Relaxed structures from a DFT study of gaseous P(SH)2; name: bis(sulfanyl)phosphorus

They can include metastable forms and fragments. An ion may have rearranged or come apart. Learned potentials proposed many of the starting structures.

The neutral form of P(SH)2 (2 H, 1 P and 2 S atoms, doublet), relaxed in ωB97X-D3(BJ):
5
pbc="F F F"
P 0.723 0.046 0.32
S 0.049 -0.382 -1.613
H 1.233 -0.127 -2.186
S -1.199 0.308 1.103
H -0.806 0.155 2.375

The cation of P(SH)2 (2 H, 1 P and 2 S atoms, charge +1, singlet), relaxed in ωB97X-D3(BJ):
5
pbc="F F F"
P 0.554 0.059 0.297
S 0.161 -0.234 -1.642
H 1.467 -0.241 -1.973
S -1.306 0.109 1.029
H -0.875 0.307 2.29

The anion of P(SH)2 (2 H, 1 P and 2 S atoms, charge -1, singlet), relaxed in ωB97X-D3(BJ):
5
pbc="F F F"
P 1.081 0.092 0.473
S 0.526 -0.662 -1.447
H 0.441 0.452 -2.199
S -0.8 0.639 1.328
H -1.248 -0.521 1.846
